Relaxed structures: Fm-3m PrH2(111) on Pnma PtSi(011)

6 cells of PrH2(111) on 2 of PtSi(011), with [1-21] along [01-1]; the film is strained by +2.3% and −4.5% in the plane and +0.5% along its normal. The learned potential PET-MAD placed the film on the substrate, for up to three pairs of terminations. DFT then relaxed up to 6 Å on each side of the interface, with the rest of the substrate held and the rest of the film rigid, and the same atoms of each slab alone.

The interface (48 H, 24 Pr, 32 Pt and 32 Si atoms), relaxed in r2SCAN+rVV10:
136
Lattice="0 6.9418 0 -11.2212 0 0 0 0 38.4" pbc="T T F"
Si -6.581 3.049 7.199
Si -0.97 3.049 7.199
Si -7.446 6.523 7.204
Si -1.835 6.523 7.204
Pt -8.42 1.65 8.012
Pt -2.809 1.65 8.012
Pt -5.614 5.12 8.016
Pt -0.003 5.12 8.016
Pt -8.376 4.506 8.246
Pt -2.765 4.506 8.246
Pt -5.656 1.035 8.25
Pt -0.045 1.035 8.25
Si -10.206 3.086 8.977
Si -4.596 3.086 8.977
Si -9.436 6.557 8.981
Si -3.825 6.557 8.981
Si -7.383 1.318 10.128
Si -1.773 1.318 10.128
Si -6.643 4.788 10.131
Si -1.032 4.788 10.131
Pt -8.416 3.368 10.998
Pt -2.805 3.368 10.998
Pt -5.612 6.839 11.001
Pt -0.002 6.839 11.001
Pt -11.199 2.785 11.262
Pt -5.589 2.785 11.262
Pt -8.439 6.256 11.26
Pt -2.828 6.256 11.26
Si -9.411 1.371 12.136
Si -3.8 1.371 12.136
Si -10.226 4.842 12.136
Si -4.616 4.842 12.136
Si -7.409 3.145 13.214
Si -1.788 3.123 13.184
Si -6.635 6.602 13.201
Si -0.995 6.587 13.193
Pt -0.013 1.7 14.007
Pt -2.76 5.175 14.043
Pt -5.655 1.707 14.061
Pt -8.381 5.21 14.101
Pt -2.803 1.138 14.306
Pt -11.194 4.595 14.317
Pt -5.587 4.599 14.319
Pt -8.448 1.15 14.395
Si -4.563 6.653 15.141
Si -9.427 3.211 15.174
Si -3.839 3.173 15.192
Si -10.198 6.649 15.215
Si -0.982 1.416 16.316
Si -1.762 4.879 16.33
Si -6.556 1.395 16.383
Si -7.421 4.923 16.419
Pt -11.179 3.492 17.021
Pt -2.801 6.935 16.979
Pt -5.545 3.465 17.09
Pt -8.366 0.06 17.304
Pt -2.78 2.805 17.343
Pt -8.353 2.853 17.293
Pt -5.553 6.259 17.301
Pt -11.189 6.372 17.374
Si -4.594 1.402 18.148
Si -10.218 1.538 18.106
Si -3.653 4.927 18.128
Si -9.387 4.926 18.215
H -10.304 1.907 19.731
H -6.557 2.101 20.182
Pr -1.007 3.387 20.158
H -0.972 5.605 20.195
Pr -6.569 6.815 20.3
Pr -2.856 6.848 20.318
Pr -4.664 3.33 20.428
Pr -8.428 3.287 20.521
Pr -10.236 6.628 20.546
H -2.769 2.18 20.89
H -4.709 5.676 21.009
H -0.872 1.016 21.156
H -6.554 4.401 21.21
H -2.732 4.565 21.243
H -8.41 1.035 21.262
H -4.79 1.073 21.302
H -10.412 4.372 21.276
H -8.372 5.528 21.37
H -0.951 3.319 22.698
H -6.524 6.806 22.741
H -4.665 3.34 22.812
H -2.793 6.825 22.757
H -8.391 3.285 22.878
H -10.308 6.752 22.883
Pr -0.922 1.093 23.631
Pr -8.405 1.053 23.684
Pr -4.684 1.077 23.68
Pr -10.301 4.475 23.676
Pr -6.542 4.553 23.674
Pr -2.778 4.553 23.654
H -2.8 2.298 24.442
H -10.272 2.247 24.478
H -6.544 2.294 24.458
H -8.424 5.726 24.468
H -4.66 5.763 24.454
H -0.921 5.763 24.454
H -8.409 1.111 25.982
H -4.669 1.111 25.982
H -0.929 1.111 25.982
H -10.28 4.582 25.982
H -6.539 4.582 25.982
H -2.799 4.582 25.982
Pr -10.278 2.338 26.863
Pr -6.538 2.338 26.863
Pr -2.797 2.338 26.863
Pr -8.408 5.809 26.863
Pr -4.668 5.809 26.863
Pr -0.927 5.809 26.863
H -10.28 0.079 27.769
H -6.54 0.079 27.769
H -2.8 0.079 27.769
H -8.41 3.55 27.769
H -4.67 3.55 27.769
H -0.929 3.55 27.769
H -10.287 2.358 29.296
H -6.547 2.358 29.296
H -2.807 2.358 29.296
H -8.417 5.829 29.296
H -4.677 5.829 29.296
H -0.936 5.829 29.296
Pr -10.282 0.103 30.103
Pr -6.541 0.103 30.103
Pr -2.801 0.103 30.103
Pr -8.412 3.574 30.103
Pr -4.671 3.574 30.103
Pr -0.931 3.574 30.103
H -8.413 1.315 31.081
H -4.672 1.315 31.081
H -0.932 1.315 31.081
H -10.283 4.786 31.081
H -6.543 4.786 31.081
H -2.802 4.786 31.081

The strained slab of Fm-3m PrH2(111) alone (48 H and 24 Pr atoms), relaxed in r2SCAN+rVV10:
72
Lattice="0 6.9418 0 -11.2212 0 0 0 0 25.6" pbc="T T F"
H -10.235 2.043 7.116
H -6.494 2.043 7.116
H -2.754 2.043 7.116
H -8.365 5.514 7.116
H -4.624 5.514 7.116
H -0.884 5.514 7.116
Pr -8.364 3.245 8.078
Pr -4.624 3.245 8.078
Pr -0.884 3.245 8.078
Pr -10.235 6.716 8.078
Pr -6.494 6.716 8.078
Pr -2.754 6.716 8.078
H -8.365 0.994 8.805
H -4.624 0.994 8.805
H -0.884 0.994 8.805
H -10.235 4.465 8.805
H -6.494 4.465 8.805
H -2.754 4.465 8.805
H -8.363 3.293 10.369
H -4.623 3.293 10.369
H -0.882 3.293 10.369
H -10.233 6.764 10.369
H -6.493 6.764 10.369
H -2.753 6.764 10.369
Pr -8.363 1.037 11.225
Pr -4.622 1.037 11.225
Pr -0.882 1.037 11.225
Pr -10.233 4.507 11.225
Pr -6.493 4.507 11.225
Pr -2.752 4.507 11.225
H -10.233 2.245 12.062
H -6.492 2.245 12.062
H -2.752 2.245 12.062
H -8.363 5.716 12.062
H -4.622 5.716 12.062
H -0.882 5.716 12.062
H -8.361 1.068 13.57
H -4.621 1.068 13.57
H -0.881 1.068 13.57
H -10.232 4.539 13.57
H -6.491 4.539 13.57
H -2.751 4.539 13.57
Pr -10.23 2.295 14.451
Pr -6.49 2.295 14.451
Pr -2.749 2.295 14.451
Pr -8.36 5.766 14.451
Pr -4.62 5.766 14.451
Pr -0.879 5.766 14.451
H -10.232 0.036 15.357
H -6.492 0.036 15.357
H -2.752 0.036 15.357
H -8.362 3.507 15.357
H -4.622 3.507 15.357
H -0.881 3.507 15.357
H -10.239 2.315 16.884
H -6.499 2.315 16.884
H -2.758 2.315 16.884
H -8.369 5.786 16.884
H -4.629 5.786 16.884
H -0.888 5.786 16.884
Pr -10.234 0.06 17.69
Pr -6.493 0.06 17.69
Pr -2.753 0.06 17.69
Pr -8.364 3.531 17.69
Pr -4.623 3.531 17.69
Pr -0.883 3.531 17.69
H -8.365 1.272 18.669
H -4.624 1.272 18.669
H -0.884 1.272 18.669
H -10.235 4.743 18.669
H -6.494 4.743 18.669
H -2.754 4.743 18.669
